Relaxed structures: Fm-3m Ag(100) on Fm-3m PbTe(100)

5 cells of Ag(100) on 2 of PbTe(100), with [031] along [001]; the film is strained by +0.8% and +0.8% in the plane and −1.2% along its normal. The learned potential PET-MAD placed the film on the substrate, for up to three pairs of terminations. DFT then relaxed up to 6 Å on each side of the interface, with the rest of the substrate held and the rest of the film rigid, and the same atoms of each slab alone.

The interface (Ag30Pb14Te14), relaxed in r2SCAN+rVV10:
58
Lattice="4.6017 4.6017 0 -4.6017 4.6017 0 0 0 46.08" pbc="T T F"
Te 2.296 2.303 6.942
Te 2.296 6.905 6.942
Pb -0.006 0.011 7.092
Pb -0.006 4.613 7.092
Pb -2.298 2.302 10.064
Pb -2.298 6.903 10.064
Te 0 4.597 10.163
Te 0 9.199 10.163
Pb 0 0 13.457
Te -2.301 2.301 13.457
Te 2.301 2.301 13.457
Pb 0 4.602 13.457
Te 0 0 16.71
Pb -2.301 2.301 16.71
Pb 2.301 2.301 16.71
Te 0 4.602 16.71
Pb 0 0 19.964
Te -2.301 2.301 19.964
Te 2.301 2.301 19.964
Pb 0 4.602 19.964
Te -0.003 4.593 23.198
Pb -2.306 6.889 23.178
Pb 2.298 6.893 23.178
Te -0.006 9.192 23.217
Pb -0.023 9.164 26.407
Pb -0.003 4.578 26.548
Te -2.309 6.876 26.455
Te 2.294 6.886 26.456
Ag 0.92 2.743 29.075
Ag -1.846 3.68 29.072
Ag 1.858 5.507 29.072
Ag -0.908 6.447 29.071
Ag -4.595 4.596 29.275
Ag 0.007 4.594 31.043
Ag -0.922 1.864 31.13
Ag 2.738 3.666 31.129
Ag -2.723 5.521 31.129
Ag 0.933 7.324 31.128
Ag 0.921 2.755 33.132
Ag -1.831 3.679 33.132
Ag -4.594 4.594 33.133
Ag 1.845 5.506 33.132
Ag -0.907 6.431 33.132
Ag -0.913 1.832 35.146
Ag 2.768 3.672 35.146
Ag 0.007 4.593 35.146
Ag -2.754 5.513 35.146
Ag 0.928 7.354 35.146
Ag 0.924 2.75 37.172
Ag -1.837 3.67 37.172
Ag 1.845 5.511 37.172
Ag -0.916 6.431 37.172
Ag 0.004 9.193 37.172
Ag -0.917 1.831 39.154
Ag 2.765 3.672 39.154
Ag 0.004 4.593 39.154
Ag -2.757 5.513 39.154
Ag 0.924 7.354 39.154

The strained slab of Fm-3m Ag(100) alone (Ag30), relaxed in r2SCAN+rVV10:
30
Lattice="4.6017 4.6017 0 -4.6017 4.6017 0 0 0 23.04" pbc="T T F"
Ag 0.927 2.754 6.503
Ag -1.834 3.674 6.503
Ag -4.595 4.595 6.503
Ag 1.847 5.515 6.503
Ag -0.914 6.435 6.503
Ag -0.913 1.832 8.485
Ag 2.768 3.673 8.485
Ag 0.007 4.593 8.485
Ag -2.754 5.514 8.485
Ag 0.927 7.354 8.485
Ag 0.928 2.752 10.511
Ag -1.833 3.672 10.511
Ag 1.849 5.513 10.511
Ag -0.912 6.433 10.511
Ag 0.008 9.194 10.511
Ag -0.911 1.831 12.529
Ag 2.771 3.672 12.529
Ag 0.01 4.593 12.529
Ag -2.751 5.513 12.529
Ag 0.93 7.354 12.529
Ag 0.927 2.75 14.555
Ag -1.834 3.67 14.555
Ag 1.847 5.511 14.555
Ag -0.914 6.431 14.555
Ag 0.006 9.192 14.555
Ag -0.915 1.831 16.537
Ag 2.767 3.672 16.537
Ag 0.006 4.592 16.537
Ag -2.755 5.512 16.537
Ag 0.926 7.353 16.537
